Relaxed structures: P213 OsSi(100) on I4/mmm CaO2(001)

1 cell of OsSi(100) on 2 of CaO2(001), with [001] along [110]; the film is strained by −2.4% and −2.4% in the plane and +3.7% along its normal. The learned potential PET-MAD placed the film on the substrate, for up to three pairs of terminations. DFT then relaxed up to 6 Å on each side of the interface, with the rest of the substrate held and the rest of the film rigid, and the same atoms of each slab alone.

The interface (12 Ca, 24 O, 20 Os and 20 Si atoms), relaxed in r2SCAN+rVV10:
76
Lattice="3.2731 3.2731 0 -3.2731 3.2731 0 0 0 57.6" pbc="T T F"
O -0.003 3.264 7.147
O -0.002 6.537 7.147
Ca -1.639 4.902 7.969
Ca 1.634 4.902 7.969
O 0 3.267 8.656
O 0 6.54 8.656
O 1.622 1.641 10.509
O 1.622 4.914 10.509
Ca -0.01 3.274 11.271
Ca 3.264 3.274 11.271
O -1.637 1.637 12.006
O 1.637 1.637 12.006
O 0 0 13.82
O 0 3.273 13.82
Ca -1.637 1.637 14.572
Ca 1.637 1.637 14.572
O 0 0 15.323
O 0 3.273 15.323
O -1.637 1.637 17.137
O 1.637 1.637 17.137
Ca 0 0 17.889
Ca 0 3.273 17.889
O -1.637 1.637 18.64
O 1.637 1.637 18.64
O 0 0 20.454
O 0 3.273 20.454
Ca -1.633 4.896 20.918
Ca 1.638 4.879 21.556
O 0.018 3.217 21.934
O 0.003 6.502 21.955
O 1.633 4.884 23.86
Ca 0.026 3.239 24.234
Ca 0.009 0.023 24.491
O -1.512 4.833 24.784
O 0.033 2.414 26.314
Si 1.563 1.779 26.489
O 2.53 3.085 26.736
Os -1.113 3.14 27.797
Si 0.605 4.578 28.613
Os -0.355 0.533 28.683
Os -1.377 4.709 29.999
Si -0.387 2.496 30.109
Si 0.178 6.346 30.932
Os 1.257 3.975 31.128
Os -1.207 3.165 32.386
Si 1.186 2.1 32.605
Si 0.609 4.769 33.355
Os -0.454 0.649 33.59
Os -1.249 4.716 34.834
Si -0.402 2.507 35.073
Si -3.076 3.108 35.814
Os 1.261 3.954 36.049
Os -1.219 3.159 37.296
Si 1.206 2.096 37.532
Si 0.609 4.769 38.275
Os -0.454 0.649 38.51
Os -1.249 4.716 39.754
Si -0.402 2.507 39.993
Si -3.076 3.108 40.734
Os 1.261 3.954 40.969
Os -1.219 3.159 42.216
Si 1.206 2.096 42.452
Si 0.609 4.769 43.195
Os -0.454 0.649 43.43
Os -1.249 4.716 44.674
Si -0.402 2.507 44.913
Si -3.076 3.108 45.654
Os 1.254 3.969 45.863
Os -1.193 3.151 47.128
Si 1.24 2.098 47.338
Si 0.591 4.769 48.138
Os -0.421 0.613 48.23
Os -1.39 4.728 49.577
Si -0.437 2.525 49.829
Si -3.019 3.087 50.512
Os 1.272 4.133 50.473

The strained slab of P213 OsSi(100) alone (20 Os and 20 Si atoms), relaxed in r2SCAN+rVV10:
40
Lattice="3.2731 3.2731 0 -3.2731 3.2731 0 0 0 35.84" pbc="T T F"
Si 1.179 2.068 6.484
Os -1.05 3.106 6.566
Si 0.519 4.773 7.056
Os -0.525 0.53 7.463
Os -1.315 4.764 8.797
Si -0.426 2.518 8.871
Si -3.096 3.148 9.69
Os 1.225 3.976 9.919
Os -1.241 3.162 11.181
Si 1.161 2.103 11.38
Si 0.57 4.771 12.142
Os -0.492 0.652 12.377
Os -1.287 4.718 13.621
Si -0.44 2.509 13.86
Si 0.16 6.383 14.601
Os 1.223 3.957 14.836
Os -1.257 3.161 16.083
Si 1.168 2.098 16.319
Si 0.57 4.771 17.062
Os -0.492 0.652 17.297
Os -1.287 4.718 18.541
Si -0.44 2.509 18.78
Si 0.16 6.383 19.521
Os 1.223 3.957 19.756
Os -1.257 3.161 21.003
Si 1.168 2.098 21.239
Si 0.57 4.771 21.982
Os -0.492 0.652 22.217
Os -1.287 4.718 23.461
Si -0.44 2.509 23.7
Si 0.16 6.383 24.441
Os 1.216 3.971 24.65
Os -1.231 3.153 25.915
Si 1.202 2.101 26.125
Si 0.553 4.771 26.925
Os -0.459 0.615 27.017
Os -1.428 4.73 28.364
Si -0.475 2.528 28.616
Si -3.057 3.089 29.299
Os 1.234 4.135 29.259
